Relaxed surfaces of Sr2RuO4 (I4/mmm)

Miller indices refer to the conventional cell with roughly a = 3.9 Å, c = 12.7 Å. A slab's termination, or an adsorbate's site, needn't be the most stable one. Unless it was free, the lattice is the bulk crystal's, which may come from another functional.

A (001) slab with C added as an adsorbate (CO16Ru4Sr8, net moment 6.7 μB), relaxed in RPBE with the first 18 atoms held:
29
Lattice="3.923 3.923 0 -3.923 3.923 0 0 0 26.1241" pbc="T T F"
O 0 0 6.457
O 0 3.923 6.457
Sr -1.961 1.961 6.681
Sr 1.961 1.961 6.681
Ru 0 0 8.538
O 0 1.961 8.537
O -1.961 3.923 8.537
Ru 0 3.923 8.538
O 1.961 3.923 8.537
O 0 5.884 8.537
Sr -1.961 1.961 10.482
Sr 1.961 1.961 10.482
O 0 0 10.667
O 0 3.923 10.667
O -1.961 1.961 12.957
O 1.961 1.961 12.957
Sr 0 0 13.142
Sr 0 3.923 13.142
O 0 1.973 15.044
O -1.95 3.923 15.044
O 1.95 3.923 15.044
O 0 5.873 15.044
Ru -1.961 1.961 15.066
Ru 1.961 1.961 15.066
O -1.961 1.961 17.049
O 1.961 1.961 17.049
Sr 0 3.923 17.018
Sr 0 0 17.102
C 0 0 19.813

A (001) slab with C added as an adsorbate (CO16Ru4Sr8, net moment 2 μB), relaxed in RPBE with the first 18 atoms held:
29
Lattice="3.923 3.923 0 -3.923 3.923 0 0 0 26.1241" pbc="T T F"
O 0 0 6.457
O 0 3.923 6.457
Sr -1.961 1.961 6.681
Sr 1.961 1.961 6.681
Ru 0 0 8.538
O 0 1.961 8.537
O -1.961 3.923 8.537
Ru 0 3.923 8.538
O 1.961 3.923 8.537
O 0 5.884 8.537
Sr -1.961 1.961 10.482
Sr 1.961 1.961 10.482
O 0 0 10.667
O 0 3.923 10.667
O -1.961 1.961 12.957
O 1.961 1.961 12.957
Sr 0 0 13.142
Sr 0 3.923 13.142
O -0.012 1.958 14.983
O -1.965 3.911 14.983
O 1.959 3.93 14.98
O 0.007 5.882 14.98
Ru 1.959 5.882 15.082
Ru 1.96 1.96 15.307
Sr 0.001 0.001 16.728
Sr -0.003 3.92 16.728
O -1.962 1.961 17.138
C 1.967 1.967 17.115
O 1.979 1.979 18.343

A (001) slab with O added as an adsorbate (O17Ru4Sr8, net moment 6 μB), relaxed in RPBE with the first 18 atoms held:
29
Lattice="3.923 3.923 0 -3.923 3.923 0 0 0 26.1241" pbc="T T F"
O 0 0 6.457
O 0 3.923 6.457
Sr -1.961 1.961 6.681
Sr 1.961 1.961 6.681
Ru 0 0 8.538
O 0 1.961 8.537
O -1.961 3.923 8.537
Ru 0 3.923 8.538
O 1.961 3.923 8.537
O 0 5.884 8.537
Sr -1.961 1.961 10.482
Sr 1.961 1.961 10.482
O 0 0 10.667
O 0 3.923 10.667
O -1.961 1.961 12.957
O 1.961 1.961 12.957
Sr 0 0 13.142
Sr 0 3.923 13.142
Ru -1.972 1.976 15.045
O -0.013 5.537 15.04
Ru 1.974 1.976 15.104
O -2.312 3.934 15.104
O 2.317 3.944 15.108
O 0.008 2.32 15.165
Sr -0.011 0.085 17.092
Sr -0.02 3.938 17.099
O -1.873 5.895 17.113
O 1.647 5.896 17.163
O -1.164 2.007 18.181

A (001) slab with Cl added as an adsorbate (ClO16Ru4Sr8, net moment 5 μB), relaxed in RPBE with the first 18 atoms held:
29
Lattice="3.923 3.923 0 -3.923 3.923 0 0 0 26.1241" pbc="T T F"
O 0 0 6.457
O 0 3.923 6.457
Sr -1.961 1.961 6.681
Sr 1.961 1.961 6.681
Ru 0 0 8.538
O 0 1.961 8.537
O -1.961 3.923 8.537
Ru 0 3.923 8.538
O 1.961 3.923 8.537
O 0 5.884 8.537
Sr -1.961 1.961 10.482
Sr 1.961 1.961 10.482
O 0 0 10.667
O 0 3.923 10.667
O -1.961 1.961 12.957
O 1.961 1.961 12.957
Sr 0 0 13.142
Sr 0 3.923 13.142
O 1.634 3.923 14.914
O 0.044 1.572 15.083
Ru -1.928 1.931 15.082
Ru -1.928 5.915 15.082
O 0.044 6.274 15.083
O -1.532 3.923 15.21
O 1.986 2.171 16.991
O 1.986 5.674 16.991
Sr -3.789 3.923 17.202
Sr 0.016 3.923 17.248
Cl -1.905 3.923 19.404

A (001) slab with Cl added as an adsorbate (ClO16Ru4Sr8, net moment 4.9 μB), relaxed in RPBE with the first 18 atoms held:
29
Lattice="3.923 3.923 0 -3.923 3.923 0 0 0 26.1241" pbc="T T F"
O 0 0 6.457
O 0 3.923 6.457
Sr -1.961 1.961 6.681
Sr 1.961 1.961 6.681
Ru 0 0 8.538
O 0 1.961 8.537
O -1.961 3.923 8.537
Ru 0 3.923 8.538
O 1.961 3.923 8.537
O 0 5.884 8.537
Sr -1.961 1.961 10.482
Sr 1.961 1.961 10.482
O 0 0 10.667
O 0 3.923 10.667
O -1.961 1.961 12.957
O 1.961 1.961 12.957
Sr 0 0 13.142
Sr 0 3.923 13.142
O -0.005 1.946 14.813
O -1.977 3.918 14.813
Ru 1.94 1.94 15.051
Ru -1.933 1.99 15.065
O 1.939 3.926 15.246
O 0.003 5.862 15.246
O 1.764 1.764 16.936
O -1.78 2.143 17.008
Sr 0.011 0.011 17.089
Sr 0.122 4.045 17.338
Cl 2.918 2.918 19.453

A (001) slab with H added as an adsorbate (HO16Ru4Sr8, net moment 5.3 μB), relaxed in RPBE with the first 18 atoms held:
29
Lattice="3.923 3.923 0 -3.923 3.923 0 0 0 26.1241" pbc="T T F"
O 0 0 6.457
O 0 3.923 6.457
Sr -1.961 1.961 6.681
Sr 1.961 1.961 6.681
Ru 0 0 8.538
O 0 1.961 8.537
O -1.961 3.923 8.537
Ru 0 3.923 8.538
O 1.961 3.923 8.537
O 0 5.884 8.537
Sr -1.961 1.961 10.482
Sr 1.961 1.961 10.482
O 0 0 10.667
O 0 3.923 10.667
O -1.961 1.961 12.957
O 1.961 1.961 12.957
Sr 0 0 13.142
Sr 0 3.923 13.142
Ru -1.965 1.966 14.951
Ru 1.958 1.968 15.125
O -0.014 2.299 15.185
O -2.293 3.917 15.192
O 2.289 3.941 15.184
O 0.01 5.564 15.19
Sr -0.008 3.932 17.033
Sr 3.917 3.925 17.033
O 1.957 1.978 17.24
O -1.969 1.988 17.878
H -1.957 1.97 18.851

A (001) slab with OH added as an adsorbate (HO17Ru4Sr8, net moment 7.3 μB), relaxed in RPBE with the first 18 atoms held:
30
Lattice="3.923 3.923 0 -3.923 3.923 0 0 0 26.1241" pbc="T T F"
O 0 0 6.457
O 0 3.923 6.457
Sr -1.961 1.961 6.681
Sr 1.961 1.961 6.681
Ru 0 0 8.538
O 0 1.961 8.537
O -1.961 3.923 8.537
Ru 0 3.923 8.538
O 1.961 3.923 8.537
O 0 5.884 8.537
Sr -1.961 1.961 10.482
Sr 1.961 1.961 10.482
O 0 0 10.667
O 0 3.923 10.667
O -1.961 1.961 12.957
O 1.961 1.961 12.957
Sr 0 0 13.142
Sr 0 3.923 13.142
O -2.262 3.923 14.872
Ru -1.922 2.005 15.075
O 0.052 2.337 15.076
O 0.05 5.508 15.075
Ru -1.921 5.844 15.078
O 2.38 3.923 15.22
O -1.931 2.2 16.983
O -1.93 5.642 16.99
Sr 0.251 3.931 17.188
Sr 3.902 3.934 17.234
O 2.073 3.99 18.904
H 2.059 3.466 19.719

A (001) slab with CO added as an adsorbate (CO17Ru4Sr8, net moment 6.2 μB), relaxed in RPBE with the first 18 atoms held:
30
Lattice="3.923 3.923 0 -3.923 3.923 0 0 0 26.1241" pbc="T T F"
O 0 0 6.457
O 0 3.923 6.457
Sr -1.961 1.961 6.681
Sr 1.961 1.961 6.681
Ru 0 0 8.538
O 0 1.961 8.537
O -1.961 3.923 8.537
Ru 0 3.923 8.538
O 1.961 3.923 8.537
O 0 5.884 8.537
Sr -1.961 1.961 10.482
Sr 1.961 1.961 10.482
O 0 0 10.667
O 0 3.923 10.667
O -1.961 1.961 12.957
O 1.961 1.961 12.957
Sr 0 0 13.142
Sr 0 3.923 13.142
O -0.003 1.611 15.095
Ru 1.959 1.961 15.092
O -1.62 3.924 15.088
O 1.61 3.923 15.113
Ru 1.957 5.883 15.089
O -0.003 6.234 15.102
Sr -0.002 0.002 16.998
Sr -0.019 3.899 17.03
O -1.97 5.872 17.15
O -1.936 1.99 17.172
C 1.058 4.986 19.668
O 1.675 5.572 20.434

A (001) slab with CO added as an adsorbate (CO17Ru4Sr8), relaxed in RPBE with the first 18 atoms held:
30
Lattice="3.923 3.923 0 -3.923 3.923 0 0 0 26.1241" pbc="T T F"
O 0 0 6.457
O 0 3.923 6.457
Sr -1.961 1.961 6.681
Sr 1.961 1.961 6.681
Ru 0 0 8.538
O 0 1.961 8.537
O -1.961 3.923 8.537
Ru 0 3.923 8.538
O 1.961 3.923 8.537
O 0 5.884 8.537
Sr -1.961 1.961 10.482
Sr 1.961 1.961 10.482
O 0 0 10.667
O 0 3.923 10.667
O -1.961 1.961 12.957
O 1.961 1.961 12.957
Sr 0 0 13.142
Sr 0 3.923 13.142
Ru -1.963 1.963 15.096
Ru 1.96 1.96 15.096
O -0.001 2.228 15.097
O -2.224 3.923 15.111
O 2.216 3.923 15.083
O -0.001 5.618 15.097
Sr 0.015 3.923 16.982
Sr 3.897 3.923 17.011
O 1.973 1.989 17.175
O 1.973 5.857 17.175
C -2.674 3.923 19.812
O -1.845 3.923 20.6

A (001) slab with CO added as an adsorbate (CO17Ru4Sr8, net moment 3.6 μB), relaxed in RPBE with the first 18 atoms held:
30
Lattice="3.923 3.923 0 -3.923 3.923 0 0 0 26.1241" pbc="T T F"
O 0 0 6.457
O 0 3.923 6.457
Sr -1.961 1.961 6.681
Sr 1.961 1.961 6.681
Ru 0 0 8.538
O 0 1.961 8.537
O -1.961 3.923 8.537
Ru 0 3.923 8.538
O 1.961 3.923 8.537
O 0 5.884 8.537
Sr -1.961 1.961 10.482
Sr 1.961 1.961 10.482
O 0 0 10.667
O 0 3.923 10.667
O -1.961 1.961 12.957
O 1.961 1.961 12.957
Sr 0 0 13.142
Sr 0 3.923 13.142
Ru 1.938 5.873 15.013
O -0.017 6.231 15.027
O -1.611 3.904 15.07
Ru -1.964 5.858 15.104
O -0.013 1.585 15.165
O 1.589 3.909 15.177
O -1.892 5.814 17.093
Sr 0.002 7.762 17.052
O -2.121 2.143 17.23
Sr 0.011 3.803 17.246
C 2.005 5.341 18.468
O -0.893 1.785 19.068

A (001) slab with N added as an adsorbate (NO16Ru4Sr8, net moment 4.1 μB), relaxed in RPBE with the first 18 atoms held:
29
Lattice="3.923 3.923 0 -3.923 3.923 0 0 0 26.1241" pbc="T T F"
O 0 0 6.457
O 0 3.923 6.457
Sr -1.961 1.961 6.681
Sr 1.961 1.961 6.681
Ru 0 0 8.538
O 0 1.961 8.537
O -1.961 3.923 8.537
Ru 0 3.923 8.538
O 1.961 3.923 8.537
O 0 5.884 8.537
Sr -1.961 1.961 10.482
Sr 1.961 1.961 10.482
O 0 0 10.667
O 0 3.923 10.667
O -1.961 1.961 12.957
O 1.961 1.961 12.957
Sr 0 0 13.142
Sr 0 3.923 13.142
Ru 1.942 5.899 15.024
Ru 1.973 1.976 15.103
O -2.314 3.941 15.115
O 2.311 3.936 15.142
O -0.006 5.536 15.072
O -0.004 2.313 15.206
Sr 0.028 0.128 17.039
Sr 0.008 3.962 17.05
O -1.883 5.881 17.14
O 1.666 5.933 17.305
N -1.359 2.028 18.299

A (001) slab with N added as an adsorbate (NO16Ru4Sr8, net moment 1.2 μB), relaxed in RPBE with the first 18 atoms held:
29
Lattice="3.923 3.923 0 -3.923 3.923 0 0 0 26.1241" pbc="T T F"
O 0 0 6.457
O 0 3.923 6.457
Sr -1.961 1.961 6.681
Sr 1.961 1.961 6.681
Ru 0 0 8.538
O 0 1.961 8.537
O -1.961 3.923 8.537
Ru 0 3.923 8.538
O 1.961 3.923 8.537
O 0 5.884 8.537
Sr -1.961 1.961 10.482
Sr 1.961 1.961 10.482
O 0 0 10.667
O 0 3.923 10.667
O -1.961 1.961 12.957
O 1.961 1.961 12.957
Sr 0 0 13.142
Sr 0 3.923 13.142
O 0.009 1.971 15.003
Ru 1.975 1.975 15.012
O -1.952 3.932 15.003
Ru -1.941 1.982 15.095
O 1.957 3.935 15.248
O 0.012 5.88 15.248
Sr 0.02 0.02 16.936
Sr 0.005 3.928 16.967
O -1.829 2.094 17.13
O 1.764 1.764 17.33
N 2.398 2.398 18.308
